Relaxed structures: Al0.6875Ga0.3125N/Al0.875Ga0.125N on Al0.6875Ga0.3125N(0001)

Each layer is strained to the substrate's lattice, and an alloy is one quasirandom cell.

Bulk Al0.875Ga0.125N, strained in its (0001) plane (Al0.875Ga0.125N), relaxed in r2SCAN+rVV10:
{"group": "Cm", "cell": {"a": 10.832, "b": 6.254, "c": 9.974, "beta": 90.0}, "sites": [["Al", "2a", 0.1664, 0, 0.6283], ["Al", "2a", 0.1667, 0.5, 0.1269], ["Al", "2a", 0.1669, 0.5, 0.6268], ["Al", "2a", 0.3332, 0.5, 0.8768], ["Al", "2a", 0.3333, 0.5, 0.3769], ["Al", "2a", 0.334, 0, 0.8759], ["Al", "4b", 0.0831, 0.2512, 0.8756], ["Al", "4b", 0.0833, 0.2504, 0.378], ["Al", "4b", 0.4167, 0.2506, 0.6279], ["Al", "4b", 0.4169, 0.251, 0.1257], ["Ga", "2a", 0.1659, 0, 0.125], ["Ga", "2a", 0.3336, 0, 0.3775], ["N", "2a", 0.163, 0, 0.4379], ["N", "2a", 0.1665, 0, 0.929], ["N", "2a", 0.1666, 0.5, 0.936], ["N", "2a", 0.167, 0.5, 0.4361], ["N", "2a", 0.333, 0.5, 0.6866], ["N", "2a", 0.3333, 0.5, 0.1854], ["N", "2a", 0.3337, 0, 0.6853], ["N", "2a", 0.3368, 0, 0.1818], ["N", "4b", 0.0814, 0.2555, 0.1877], ["N", "4b", 0.0834, 0.2509, 0.6857], ["N", "4b", 0.4169, 0.2504, 0.9351], ["N", "4b", 0.4184, 0.2561, 0.4382]]}

A superlattice of the two layers (39 Al, 9 Ga and 48 N atoms), relaxed in r2SCAN:
96
Lattice="6.254 0 0 -3.127 5.4161 0 0 0 30.0926" pbc="T T T"
N 4.69 0.942 0.642
N -0.039 3.592 0.638
N 3.164 3.592 0.637
N 1.562 0.899 0.659
Al 0.002 1.806 1.244
Al 3.123 1.806 1.243
Ga 1.562 4.511 1.25
Al -1.564 4.514 1.254
N 0.033 1.826 3.145
N 3.092 1.826 3.141
N -1.564 4.513 3.163
N 1.562 4.475 3.202
Al 1.564 0.902 3.753
Ga 4.688 0.91 3.774
Al -0.007 3.609 3.766
Al 3.133 3.608 3.763
N 1.565 0.901 5.659
N 4.688 0.903 5.731
N -0.003 3.61 5.669
N 3.129 3.607 5.661
Al 0.007 1.806 6.257
Al 3.119 1.81 6.267
Al -1.567 4.513 6.253
Al 1.566 4.503 6.264
N 0.006 1.804 8.144
N 3.121 1.844 8.164
N -1.599 4.495 8.153
N 1.598 4.489 8.169
Ga 1.565 0.898 8.812
Ga 4.69 0.904 8.799
Ga -0.005 3.611 8.802
Al 3.132 3.609 8.797
N 3.167 3.591 10.704
N 1.565 0.899 10.785
N 4.693 0.941 10.769
N -0.035 3.591 10.763
Al 3.125 1.812 11.343
Al 0.005 1.806 11.355
Al -1.568 4.51 11.355
Ga 1.572 4.505 11.351
N 3.093 1.831 13.244
N 0.035 1.827 13.252
N -1.566 4.511 13.268
N 1.567 4.473 13.307
Al 1.565 0.903 13.856
Ga 4.69 0.911 13.874
Al -0.006 3.608 13.87
Al 3.135 3.608 13.877
N 1.565 0.903 15.761
N 4.691 0.905 15.831
N -0.001 3.609 15.772
N 3.13 3.609 15.776
Al 0.008 1.807 16.369
Al 3.12 1.807 16.372
Al -1.562 4.516 16.358
Al 1.564 4.507 16.369
N 0.006 1.806 18.265
N 3.122 1.805 18.266
N -1.563 4.517 18.255
N 1.564 4.511 18.271
Al 4.691 0.906 18.844
Al -0.004 3.61 18.846
Al 3.132 3.611 18.846
Al 1.564 0.901 18.857
N 4.691 0.943 20.744
N -0.038 3.593 20.739
N 3.165 3.593 20.739
N 1.564 0.9 20.76
Al 0.003 1.807 21.344
Al 3.124 1.807 21.344
Ga 1.564 4.511 21.349
Al -1.563 4.515 21.355
N 0.035 1.828 23.243
N 3.092 1.828 23.243
N -1.564 4.514 23.265
N 1.563 4.476 23.303
Al 1.563 0.904 23.854
Ga 4.69 0.912 23.872
Al -0.007 3.609 23.866
Al 3.133 3.609 23.867
N 1.563 0.904 25.757
N 4.69 0.906 25.828
N -0.002 3.609 25.768
N 3.129 3.609 25.768
Al 0.007 1.808 26.365
Al 3.119 1.808 26.366
Al -1.564 4.516 26.352
Al 1.563 4.507 26.363
N -1.564 4.517 28.249
N 0.005 1.805 28.259
N 3.121 1.805 28.26
N 1.563 4.51 28.263
Al 1.563 0.901 28.85
Al 4.69 0.906 28.836
Al -0.005 3.61 28.839
Al 3.131 3.61 28.84

A superlattice of the two layers (39 Al, 9 Ga and 48 N atoms), relaxed in r2SCAN:
96
Lattice="6.254 0 0 -3.127 5.4161 0 0 0 30.0926" pbc="T T T"
N 0.034 1.826 0.632
N 3.091 1.826 0.628
N -1.564 4.513 0.65
N 1.562 4.475 0.689
Al 1.564 0.902 1.241
Ga 4.688 0.911 1.262
Al -0.008 3.609 1.254
Al 3.132 3.608 1.251
N 1.565 0.902 3.147
N 4.688 0.903 3.218
N -0.003 3.61 3.157
N 3.128 3.608 3.15
Al 0.007 1.807 3.746
Al -1.567 4.513 3.741
Al 3.119 1.81 3.755
Al 1.565 4.504 3.753
N 0.005 1.804 5.633
N -1.599 4.496 5.641
N 3.121 1.844 5.652
N 1.597 4.49 5.657
Ga 1.565 0.898 6.3
Ga 4.689 0.904 6.288
Ga -0.005 3.611 6.29
Al 3.131 3.609 6.284
N 3.167 3.591 8.191
N 1.564 0.899 8.273
N 4.692 0.941 8.257
N -0.036 3.591 8.252
Al 0.005 1.805 8.842
Al 3.125 1.812 8.831
Al -1.568 4.51 8.842
Ga 1.573 4.505 8.838
N 0.035 1.827 10.739
N 3.093 1.831 10.732
N -1.566 4.511 10.755
N 1.567 4.473 10.794
Al 1.565 0.903 11.343
Ga 4.69 0.911 11.362
Al -0.006 3.608 11.357
Al 3.134 3.608 11.363
N 1.565 0.903 13.249
N 4.69 0.905 13.319
N -0.002 3.61 13.26
N 3.13 3.609 13.263
Al -1.563 4.516 13.847
Al 0.008 1.808 13.856
Al 3.12 1.807 13.86
Al 1.564 4.507 13.857
N -1.563 4.517 15.742
N 0.006 1.806 15.751
N 3.122 1.805 15.753
N 1.563 4.511 15.757
Al 1.563 0.901 16.345
Al 4.691 0.906 16.331
Al -0.004 3.61 16.334
Al 3.132 3.611 16.333
N 1.563 0.9 18.249
N 4.691 0.943 18.231
N -0.038 3.593 18.227
N 3.165 3.593 18.226
Al 0.003 1.807 18.832
Al 3.124 1.807 18.831
Al -1.563 4.514 18.844
Ga 1.564 4.511 18.837
N 0.035 1.828 20.731
N 3.092 1.828 20.73
N -1.564 4.514 20.754
N 1.563 4.475 20.79
Al 1.563 0.904 21.342
Ga 4.69 0.912 21.358
Al -0.006 3.609 21.354
Al 3.133 3.608 21.354
N 1.563 0.904 23.245
N 4.69 0.905 23.315
N -0.002 3.609 23.256
N 3.129 3.609 23.256
Al -1.564 4.516 23.84
Al 0.007 1.808 23.853
Al 3.119 1.808 23.853
Al 1.563 4.507 23.85
N 0.005 1.805 25.747
N 3.121 1.805 25.747
N -1.564 4.517 25.736
N 1.563 4.51 25.751
Al 1.563 0.901 26.337
Al 4.69 0.906 26.323
Al -0.005 3.61 26.326
Al 3.131 3.61 26.326
N 1.562 0.899 28.24
N 4.69 0.942 28.222
N -0.039 3.592 28.218
N 3.164 3.592 28.219
Al 0.002 1.806 28.824
Al 3.123 1.806 28.823
Al -1.564 4.514 28.834
Ga 1.562 4.511 28.829
